Relaxed structures: Al0.875Ga0.125P0.6875Sb0.3125/GaAs0.0625P0.9375 on AlAs0.4375P0.5625(001)

Each layer is strained to the substrate's lattice, and an alloy is one quasirandom cell.

Bulk GaAs0.0625P0.9375, strained in its (001) plane (GaAs0.0625P0.9375), relaxed in r2SCAN+rVV10:
{"group": "P-4m2", "cell": {"a": 7.852, "c": 10.715}, "sites": [["As", "1a", 0, 0, 0], ["Ga", "4j", 0, 0.25, 0.6249], ["Ga", "4j", 0, 0.2554, 0.1282], ["Ga", "4k", 0.2503, 0.5, 0.875], ["Ga", "4k", 0.2508, 0.5, 0.376], ["P", "1b", 0.5, 0.5, 0], ["P", "1c", 0.5, 0.5, 0.5], ["P", "1d", 0, 0, 0.5], ["P", "2g", 0, 0.5, 0.5001], ["P", "2g", 0, 0.5, 0.9998], ["P", "8l", 0.2509, 0.2509, 0.251]]}

A superlattice of the two layers (21 Al, 2 As, 27 Ga, 37 P and 9 Sb atoms), relaxed in r2SCAN:
96
Lattice="7.8517 0 0 0 7.8517 0 0 0 33.4225" pbc="T T T"
Al 3.924 3.94 0.625
Al 7.837 3.893 0.561
Al 0.125 0.035 0.7
Al 3.777 0 0.757
P 1.92 0.042 2.242
Sb 5.905 0.027 2.233
Sb 1.923 3.897 2.237
Sb 5.912 3.885 2.254
Ga 1.838 6.018 3.674
Al 1.939 1.834 3.808
Al 6.091 5.889 3.829
Al 5.897 1.946 3.953
P 0.027 1.943 5.245
P 3.887 1.931 5.185
Sb 3.916 5.905 5.195
P 0.07 5.911 5.262
Al 0.006 0.012 6.617
Ga 3.894 3.776 6.636
Al 0.023 3.915 6.594
Al 3.917 0.152 6.683
P 1.96 0.048 7.971
P 5.887 0.047 7.962
P 1.962 3.88 7.975
P 5.878 3.884 7.963
Al 2.074 5.892 9.217
Al 5.754 5.91 9.24
Al 5.888 1.944 9.374
Al 1.961 1.961 9.354
P 0.019 1.906 10.678
P 3.903 1.942 10.716
P 3.895 5.936 10.699
Sb 0.005 5.914 10.753
Al 3.903 3.946 11.987
Al 3.792 0.012 12.138
Al 7.848 3.722 12.102
Al 0.137 0.18 12.259
P 1.983 0.084 13.707
Sb 5.868 0.061 13.707
Sb 1.975 3.882 13.712
Sb 5.853 3.858 13.685
Ga 1.843 6.037 15.108
Al 6.083 5.875 15.238
Al 2.001 1.84 15.313
Al 5.845 1.967 15.443
Sb 3.922 5.9 16.633
P 0.024 1.948 16.659
P 0.061 5.91 16.664
P 3.895 1.94 16.751
Ga 7.821 0.009 18.02
Ga 0.041 3.917 18.014
Ga 3.89 3.825 18.145
Ga 3.975 0.09 18.163
P 5.931 0.016 19.445
P 5.92 3.91 19.382
As 1.936 0.014 19.457
P 1.934 3.902 19.451
Ga 5.903 5.873 20.737
Ga 1.933 2.002 20.835
Ga 5.929 1.979 20.769
Ga 1.957 5.842 20.794
P 3.943 1.972 22.088
P 3.941 5.877 22.083
P 7.843 5.875 22.106
P 7.842 1.973 22.153
Ga 3.938 3.926 23.423
Ga 3.933 7.85 23.412
Ga 7.851 7.84 23.438
Ga 7.846 3.934 23.454
P 1.972 3.928 24.756
P 5.885 3.928 24.756
P 1.971 7.848 24.757
P 5.886 7.847 24.757
Ga 1.967 1.967 26.087
Ga 5.887 1.971 26.071
Ga 1.968 5.884 26.09
Ga 5.887 5.879 26.075
P 3.938 1.975 27.409
P 7.84 1.976 27.403
P 3.939 5.875 27.403
P 7.841 5.877 27.405
Ga 7.808 0.002 28.701
Ga 3.969 7.845 28.695
Ga 3.942 3.931 28.757
Ga 7.834 3.926 28.762
P 1.967 3.932 30.063
P 5.883 3.931 30.128
As 1.968 7.846 30.051
P 5.882 7.848 30.061
Ga 5.87 1.929 31.421
Ga 1.979 2.003 31.404
Ga 1.955 5.849 31.429
Ga 5.886 5.926 31.442
P 0.018 1.931 32.705
P 3.903 1.941 32.782
P 0.012 5.917 32.771
P 3.902 5.924 32.778
